Relaxed structures: Pmc21 AlInN2(010) [wurtzite (10-10)] on R-3 BaSnF6(11-20)

5 cells of AlInN2(010) on 3 of BaSnF6(11-20), with [10-1] along [1-102]; the film is strained by +4.0% and +1.1% in the plane and −1.8% along its normal. The learned potential PET-MAD placed the film on the substrate, for up to three pairs of terminations. DFT then relaxed up to 6 Å on each side of the interface, with the rest of the substrate held and the rest of the film rigid, and the same atoms of each slab alone.

The interface (40 Al, 15 Ba, 90 F, 40 In, 80 N and 15 Sn atoms), relaxed in r2SCAN+rVV10:
280
Lattice="-1.2212 6.3382 0 -14.6391 0 0 0 0 53.76" pbc="T T F"
F -13.788 2.129 6.916
F -8.909 2.129 6.916
F -4.029 2.129 6.916
F -11.329 3.863 7.224
F -6.449 3.863 7.224
F -1.569 3.863 7.224
F -13.597 4.99 7.903
F -8.717 4.99 7.903
F -3.837 4.99 7.903
Sn -12.837 3.184 8.266
Sn -7.957 3.184 8.266
Sn -3.077 3.184 8.266
Ba -15.843 6.325 8.488
Ba -10.963 6.325 8.488
Ba -6.084 6.325 8.488
F -12.022 1.412 8.704
F -7.142 1.412 8.704
F -2.262 1.412 8.704
F -14.328 2.666 9.475
F -9.449 2.666 9.475
F -4.569 2.666 9.475
F -11.912 4.037 9.826
F -7.033 4.037 9.826
F -2.153 4.037 9.826
F -14.358 5.479 10.586
F -9.478 5.479 10.586
F -4.598 5.479 10.586
F -10.629 0.502 11.007
F -5.749 0.502 11.007
F -0.87 0.502 11.007
F -12.875 1.794 11.657
F -7.996 1.794 11.657
F -3.116 1.794 11.657
Ba -10.38 3.169 12.022
Ba -5.5 3.169 12.022
Ba -0.621 3.169 12.022
Sn -13.419 6.334 12.103
Sn -8.54 6.334 12.103
Sn -3.66 6.334 12.103
F -12.742 4.525 12.503
F -7.862 4.525 12.503
F -2.982 4.525 12.503
F -14.995 5.825 13.174
F -10.115 5.825 13.174
F -5.235 5.825 13.174
F -11.248 0.873 13.589
F -6.368 0.873 13.589
F -1.488 0.873 13.589
F -13.761 2.297 14.246
F -8.882 2.297 14.246
F -4.002 2.297 14.246
F -11.236 3.682 14.661
F -6.356 3.682 14.661
F -1.476 3.682 14.661
F -13.489 4.983 15.332
F -8.609 4.983 15.332
F -3.729 4.983 15.332
Ba -9.759 0 15.748
Ba -4.88 0 15.748
Ba 0 0 15.748
Sn -12.81 3.169 15.748
Sn -7.93 3.169 15.748
Sn -3.05 3.169 15.748
F -12.131 1.356 16.163
F -7.251 1.356 16.163
F -2.372 1.356 16.163
F -14.384 2.656 16.834
F -9.504 2.656 16.834
F -4.625 2.656 16.834
F -11.858 4.042 17.25
F -6.979 4.042 17.25
F -2.099 4.042 17.25
F -14.372 5.466 17.906
F -9.492 5.466 17.906
F -4.612 5.466 17.906
F -10.625 0.513 18.321
F -5.745 0.513 18.321
F -0.866 0.513 18.321
F -12.878 1.814 18.992
F -7.998 1.814 18.992
F -3.119 1.814 18.992
Sn -12.188 0.005 19.393
Sn -7.323 0.003 19.417
Sn -2.439 0.002 19.384
Ba -5.504 3.16 19.388
Ba -0.62 3.188 19.418
Ba -10.399 3.189 19.463
F -12.751 4.534 19.814
F -7.85 4.533 19.816
F -2.951 4.561 19.865
F -15.014 5.791 20.418
F -10.081 5.828 20.523
F -5.149 5.823 20.569
F -11.285 0.846 20.918
F -6.311 0.873 20.878
F -1.542 0.932 20.87
F -13.755 2.406 21.476
F -8.966 2.25 21.606
F -6.322 3.569 21.871
F -11.297 3.731 22.073
F -3.509 2.174 22.609
F -1.548 3.748 22.577
F -8.539 4.931 22.73
Ba -0.048 0.074 22.824
F -13.532 5.039 22.755
Sn -7.874 3.097 22.991
Sn -12.907 3.193 23.085
Ba -5.963 6.212 23.244
Ba -9.799 0.077 23.399
F -7.272 1.268 23.458
F -12.138 1.417 23.454
F -3.721 4.69 23.713
F -14.513 2.567 24.003
Sn -2.592 3.095 24.192
F -9.365 2.759 24.293
F -2.125 0.96 24.355
F -6.802 3.756 24.471
F -11.952 4.098 24.592
F -4.537 1.947 24.831
F -1.138 5.02 24.818
N -2.224 2.989 26.273
N -10.348 0.484 26.364
N -8.435 5.619 26.417
In -2.928 0.903 26.549
N -13.506 1.774 26.497
In -5.936 2.524 26.509
In -9.152 3.658 26.507
N -5.228 4.517 26.576
In -15.469 6.175 26.591
In -12.319 4.883 26.681
Al -8.581 0.368 27.168
Al -11.74 1.595 27.169
Al -14.891 2.854 27.158
Al -6.711 5.489 27.243
N -7.888 2.161 27.345
Al -3.526 4.212 27.251
N -4.825 0.928 27.447
N -11.05 3.362 27.423
N -14.28 4.625 27.435
N -2.759 5.93 27.433
N -12.055 0.829 28.947
N -0.646 2.146 28.911
N -10.125 5.935 28.94
N -3.751 3.398 28.965
N -6.976 4.678 28.983
Al -1.293 0.372 29.136
Al -4.469 1.644 29.142
Al -7.628 2.902 29.106
Al -10.768 4.145 29.134
Al -13.97 5.411 29.148
N -3.07 0.508 29.91
N -6.244 1.791 29.917
In -13.365 2.219 29.945
N -9.393 3.025 29.913
N -12.567 4.285 29.907
N -1.11 5.591 29.915
In -10.187 0.966 29.98
In -1.886 3.523 29.995
In -5.084 4.779 29.972
In -8.257 6.061 29.988
In -2.872 0.987 32.017
In -6.044 2.254 32.017
In -9.216 3.522 32.017
In -12.388 4.79 32.017
In -15.56 6.057 32.017
N -10.383 0.515 32.109
N -13.555 1.783 32.109
N -2.088 3.051 32.109
N -5.26 4.318 32.109
N -8.432 5.586 32.109
Al -8.608 0.362 32.922
Al -11.78 1.63 32.922
Al -14.952 2.897 32.922
Al -3.485 4.165 32.922
Al -6.657 5.433 32.922
N -4.755 0.864 33.049
N -7.927 2.132 33.049
N -11.099 3.399 33.049
N -14.271 4.667 33.049
N -2.804 5.934 33.049
N -12.075 0.865 34.619
N -0.608 2.132 34.619
N -3.78 3.4 34.619
N -6.952 4.668 34.619
N -10.124 5.935 34.619
Al -1.288 0.362 34.746
Al -4.46 1.63 34.746
Al -7.632 2.898 34.746
Al -10.804 4.165 34.746
Al -13.976 5.433 34.746
N -3.064 0.516 35.559
N -6.236 1.783 35.559
N -9.408 3.051 35.559
N -12.58 4.319 35.559
N -1.113 5.586 35.559
In -10.193 0.987 35.651
In -13.365 2.255 35.651
In -1.898 3.523 35.651
In -5.07 4.79 35.651
In -8.242 6.058 35.651
In -2.872 0.987 37.674
In -6.044 2.254 37.674
In -9.216 3.522 37.674
In -12.388 4.79 37.674
In -15.56 6.057 37.674
N -10.383 0.515 37.766
N -13.555 1.783 37.766
N -2.088 3.051 37.766
N -5.26 4.318 37.766
N -8.432 5.586 37.766
Al -8.608 0.362 38.579
Al -11.78 1.63 38.579
Al -14.952 2.897 38.579
Al -3.485 4.165 38.579
Al -6.657 5.433 38.579
N -4.755 0.864 38.706
N -7.927 2.132 38.706
N -11.099 3.399 38.706
N -14.271 4.667 38.706
N -2.804 5.934 38.706
N -12.075 0.865 40.276
N -0.608 2.132 40.276
N -3.78 3.4 40.276
N -6.952 4.668 40.276
N -10.124 5.935 40.276
Al -1.288 0.362 40.403
Al -4.46 1.63 40.403
Al -7.632 2.898 40.403
Al -10.804 4.165 40.403
Al -13.976 5.433 40.403
N -3.064 0.516 41.216
N -6.236 1.783 41.216
N -9.408 3.051 41.216
N -12.58 4.319 41.216
N -1.113 5.586 41.216
In -10.193 0.987 41.308
In -13.365 2.255 41.308
In -1.898 3.523 41.308
In -5.07 4.79 41.308
In -8.242 6.058 41.308
In -2.879 0.97 43.333
In -6.051 2.238 43.333
In -9.223 3.505 43.333
In -12.395 4.773 43.333
In -15.567 6.041 43.333
N -10.388 0.503 43.415
N -13.56 1.77 43.415
N -2.093 3.038 43.415
N -5.265 4.306 43.415
N -8.437 5.573 43.415
Al -8.606 0.368 44.17
Al -11.778 1.635 44.17
Al -14.95 2.903 44.17
Al -3.483 4.17 44.17
Al -6.655 5.438 44.17
N -4.757 0.865 44.351
N -7.929 2.133 44.351
N -11.101 3.401 44.351
N -14.273 4.668 44.351
N -2.806 5.936 44.351
N -12.073 0.875 45.922
N -0.606 2.143 45.922
N -3.778 3.411 45.922
N -6.95 4.678 45.922
N -10.122 5.946 45.922
Al -1.287 0.362 46.12
Al -4.459 1.63 46.12
Al -7.631 2.897 46.12
Al -10.803 4.165 46.12
Al -13.975 5.433 46.12
In -10.122 1.161 46.692
In -13.294 2.428 46.692
In -1.827 3.696 46.692
In -5 4.963 46.692
In -8.171 6.231 46.692
N -3.05 0.543 46.825
N -6.223 1.81 46.825
N -9.395 3.078 46.825
N -12.567 4.346 46.825
N -1.1 5.613 46.825

The strained slab of Pmc21 AlInN2(010) [wurtzite (10-10)] alone (40 Al, 40 In and 80 N atoms), relaxed in r2SCAN+rVV10:
160
Lattice="-1.2212 6.3382 0 -14.6391 0 0 0 0 33.6" pbc="T T F"
N -10.39 0.54 6.64
N -13.562 1.808 6.64
N -2.095 3.076 6.64
N -5.267 4.343 6.64
N -8.44 5.611 6.64
In -2.824 1.151 6.752
In -5.996 2.418 6.753
In -9.168 3.686 6.753
In -12.34 4.954 6.752
In -15.512 6.221 6.752
Al -8.626 0.358 7.331
Al -11.798 1.625 7.331
Al -14.97 2.893 7.331
Al -3.503 4.161 7.331
Al -6.675 5.428 7.331
N -4.773 0.871 7.538
N -7.945 2.139 7.538
N -11.117 3.406 7.538
N -14.289 4.674 7.538
N -2.822 5.941 7.538
N -12.095 0.864 9.112
N -0.628 2.132 9.112
N -3.8 3.4 9.112
N -6.972 4.667 9.112
N -10.144 5.935 9.112
Al -1.304 0.368 9.281
Al -4.476 1.635 9.281
Al -7.648 2.903 9.281
Al -10.821 4.171 9.281
Al -13.993 5.438 9.281
N -3.086 0.504 10.044
N -6.258 1.772 10.044
N -9.431 3.04 10.044
N -12.603 4.307 10.044
N -1.135 5.575 10.044
In -10.215 0.972 10.116
In -13.387 2.239 10.116
In -1.92 3.507 10.116
In -5.092 4.774 10.116
In -8.264 6.042 10.116
N -10.402 0.518 12.247
In -2.891 0.989 12.155
N -13.574 1.786 12.247
In -6.063 2.257 12.155
N -2.107 3.054 12.247
In -9.235 3.525 12.155
N -5.279 4.321 12.247
In -12.407 4.792 12.155
N -8.451 5.589 12.247
In -15.579 6.06 12.155
Al -8.626 0.365 13.06
Al -11.798 1.632 13.06
Al -14.97 2.9 13.06
Al -3.503 4.168 13.06
Al -6.675 5.435 13.06
N -4.773 0.867 13.187
N -7.945 2.134 13.187
N -11.118 3.402 13.187
N -14.29 4.67 13.187
N -2.823 5.937 13.187
N -12.094 0.867 14.757
N -0.627 2.135 14.757
N -3.799 3.403 14.757
N -6.971 4.67 14.757
N -10.143 5.938 14.757
Al -1.307 0.365 14.884
Al -4.479 1.633 14.884
Al -7.651 2.9 14.884
Al -10.823 4.168 14.884
Al -13.995 5.436 14.884
N -3.082 0.518 15.697
N -6.254 1.786 15.697
N -9.426 3.054 15.697
N -12.598 4.321 15.697
N -1.131 5.589 15.697
In -10.211 0.99 15.789
In -13.383 2.258 15.789
In -1.916 3.525 15.789
In -5.088 4.793 15.789
In -8.261 6.061 15.789
In -2.891 0.989 17.812
In -6.063 2.257 17.812
In -9.235 3.525 17.812
In -12.407 4.792 17.812
In -15.579 6.06 17.812
N -10.402 0.518 17.904
N -13.574 1.786 17.904
N -2.107 3.054 17.904
N -5.279 4.321 17.904
N -8.451 5.589 17.904
Al -8.626 0.365 18.717
Al -11.798 1.632 18.717
Al -14.97 2.9 18.717
Al -3.503 4.168 18.717
Al -6.675 5.435 18.717
N -4.773 0.867 18.844
N -7.945 2.134 18.844
N -11.118 3.402 18.844
N -14.29 4.67 18.844
N -2.823 5.937 18.844
N -12.094 0.867 20.414
N -0.627 2.135 20.414
N -3.799 3.403 20.414
N -6.971 4.67 20.414
N -10.143 5.938 20.414
Al -1.307 0.365 20.541
Al -4.479 1.633 20.541
Al -7.651 2.9 20.541
Al -10.823 4.168 20.541
Al -13.995 5.436 20.541
N -3.082 0.518 21.354
In -10.211 0.99 21.446
N -6.254 1.786 21.354
In -13.383 2.258 21.446
N -9.426 3.054 21.354
In -1.916 3.525 21.446
N -12.598 4.321 21.354
In -5.088 4.793 21.446
N -1.131 5.589 21.354
In -8.261 6.061 21.446
In -2.897 0.973 23.471
In -6.069 2.24 23.471
In -9.241 3.508 23.471
In -12.413 4.776 23.471
In -15.585 6.043 23.471
N -10.407 0.506 23.553
N -13.579 1.773 23.553
N -2.112 3.041 23.553
N -5.284 4.309 23.553
N -8.456 5.576 23.553
Al -8.625 0.37 24.308
Al -11.797 1.638 24.308
Al -14.969 2.905 24.308
Al -3.502 4.173 24.308
Al -6.674 5.441 24.308
N -4.775 0.868 24.489
N -7.947 2.136 24.489
N -11.119 3.403 24.489
N -14.291 4.671 24.489
N -2.824 5.939 24.489
N -12.091 0.878 26.059
N -0.624 2.146 26.059
N -3.796 3.413 26.059
N -6.968 4.681 26.059
N -10.14 5.949 26.059
Al -1.305 0.365 26.258
Al -4.477 1.633 26.258
Al -7.649 2.9 26.258
Al -10.822 4.168 26.258
Al -13.994 5.436 26.258
In -10.141 1.163 26.83
In -13.313 2.431 26.83
In -1.846 3.699 26.83
In -5.018 4.966 26.83
In -8.19 6.234 26.83
N -3.069 0.545 26.963
N -6.241 1.813 26.963
N -9.413 3.081 26.963
N -12.585 4.348 26.963
N -1.118 5.616 26.963
